Relaxed structures from a DFT study of interstitial H in amorphous In-Ga-Zn oxide (In:Ga:Zn = 1:3:6)

They can include metastable forms and reference structures, such as a clean host or a free molecule. Learned potentials proposed many of the starting structures, and made any amorphous part.

A periodic cell (Ga21HIn7O84Zn42, charge -1), relaxed in HSE06:
155
Lattice="12.4841 0 0 0 12.4841 0 0 0 12.4841" pbc="T T T"
Ga 3.608 7.484 0.063
Zn 1.273 4.925 0.154
O 6.857 3.33 0.306
O 0.58 10.819 0.382
Zn 11.365 3.715 0.547
O 9.658 2.787 0.821
Zn 6.195 5.047 0.755
H 10.257 9.756 0.816
Zn 2.324 11.463 0.86
O 2.476 6.185 1.044
O 8.079 0.29 1.146
O 11.215 0.431 1.136
O 1.588 0.811 1.173
In 10.76 6.891 1.325
O 4.769 1.356 1.426
O 9.107 5.615 1.423
O 0.231 8.125 1.432
Zn 6.673 1.812 1.512
O 6.189 10.211 1.477
Zn 3.859 3.106 1.609
Ga 9.632 1.166 1.73
O 0.517 3.88 1.696
O 4.519 7.595 1.659
O 10.218 8.772 2.143
Ga 0.211 0.326 2.291
O 5.147 4.582 2.299
Zn 1.154 6.694 2.394
Ga 5.685 8.747 2.416
Zn 3.828 5.944 2.515
Zn 7.399 11.405 2.466
Zn 8.851 4.208 2.688
O 2.847 11.264 2.692
Zn 4.203 0.053 2.812
O 7.234 7.906 2.835
O 7.574 2.616 3.028
In 12.138 9.199 3.094
Ga 1.173 3.191 3.22
O 11.834 6.473 3.183
Ga 8.802 8.804 3.287
O 12.137 11.318 3.326
O 3.001 3.123 3.412
O 6.033 12.309 3.443
O 9.762 0.812 3.567
O 0.314 1.62 3.603
O 10.49 3.712 3.67
O 8.65 10.579 3.655
Zn 6.232 3.874 3.815
O 2.588 6.601 3.86
O 4.943 9.155 4.025
Zn 1.722 11.147 4.181
Ga 11.534 5.055 4.25
O 1.464 9.173 4.35
Zn 10.305 11.409 4.299
Zn 11.082 2.042 4.418
O 7.777 4.918 4.384
Zn 7.285 6.721 4.382
Zn 3.211 8.445 4.441
Zn 8.227 1.604 4.516
O 0.757 4.397 4.659
O 8.964 7.637 4.688
O 3.918 0.714 4.887
Ga 3.679 2.557 5.045
O 11.358 8.931 5.008
Ga 5.565 12.408 5.173
O 5.386 3.138 5.38
Ga 1.858 5.794 5.362
Ga 10.46 7.496 5.654
O 7.153 0.591 5.881
O 10.713 5.614 5.851
In 5.832 9.183 5.873
O 1.342 11.699 5.896
Zn 8.86 4.71 5.999
O 6.466 7.146 6.141
Zn 0.55 8.841 6.07
O 8.713 2.75 6.171
O 11.343 1.676 6.267
O 0.673 6.845 6.291
O 10.257 11.342 6.277
O 2.427 2.425 6.404
O 3.288 5.225 6.35
O 3.944 8.231 6.361
O 5.077 11.089 6.355
Zn 2.59 0.389 6.608
Zn 6.746 2.475 6.625
Zn 4.723 6.433 6.836
Zn 12.134 11.942 6.787
O 7.595 9.677 6.852
Zn 0.508 2.314 6.992
In 8.25 11.661 7.065
Ga 9.932 2.023 7.412
Zn 12.068 5.745 7.448
O 10.007 7.891 7.392
In 7.963 7.561 7.634
Zn 10.393 9.76 7.579
O 12.357 9.866 7.633
Zn 2.635 3.996 7.662
O 8.434 5.449 7.814
O 0.673 4.06 7.898
Zn 3.305 8.894 7.968
O 3.855 0.473 8.077
O 0.567 0.653 8.099
Ga 4.995 11.518 8.175
O 9.247 0.576 8.266
O 6.601 2.736 8.457
O 5.335 6.031 8.645
O 6.74 11.861 8.649
O 10.453 3.217 8.69
Zn 5.611 4.221 8.778
O 1.839 8.048 8.766
O 4.35 10.048 9.029
Ga 9.494 4.735 9.111
O 3.7 3.458 9.203
O 11.187 5.662 9.245
Ga 0.609 9.353 9.222
O 9.484 10.252 9.294
O 7.226 8.271 9.424
Ga 3.637 1.608 9.513
Zn 6.817 1.191 9.593
Zn 7.464 10.185 9.634
Ga 0.925 12.468 9.744
In 12.346 3.894 9.808
O 1.628 10.762 9.827
Zn 9.936 12.205 9.875
Zn 2.148 6.92 10.251
In 5.761 7.177 10.378
O 2.142 1.153 10.504
O 5.074 1.22 10.522
O 1.43 5.176 10.593
O 12.051 8.613 10.556
O 11.773 12.225 10.575
Zn 3.258 10.041 10.705
Zn 10.051 9.186 10.836
Zn 3.306 4.429 10.889
O 8.939 4.524 10.853
Zn 11.421 6.703 10.868
O 8.032 1.507 11.033
O 3.929 6.286 11.095
O 6.966 11.064 11.343
O 12.305 2.848 11.509
O 2.324 8.465 11.614
O 4.931 8.738 11.583
O 9.856 7.5 11.763
Ga 8.409 12.254 11.762
Ga 8.405 3.073 11.865
O 6.682 6.265 11.951
Zn 8.556 6.126 12.065
Zn 4.485 0.682 12.168
Zn 1.448 2.05 12.198
O 3.95 11.273 12.177
Zn 0.589 9.001 12.262
Ga 5.599 10.3 12.257
Ga 11.543 11.649 12.295
O 2.919 3.388 12.45
O 11.819 5.622 12.462
O 10.261 10.305 12.47
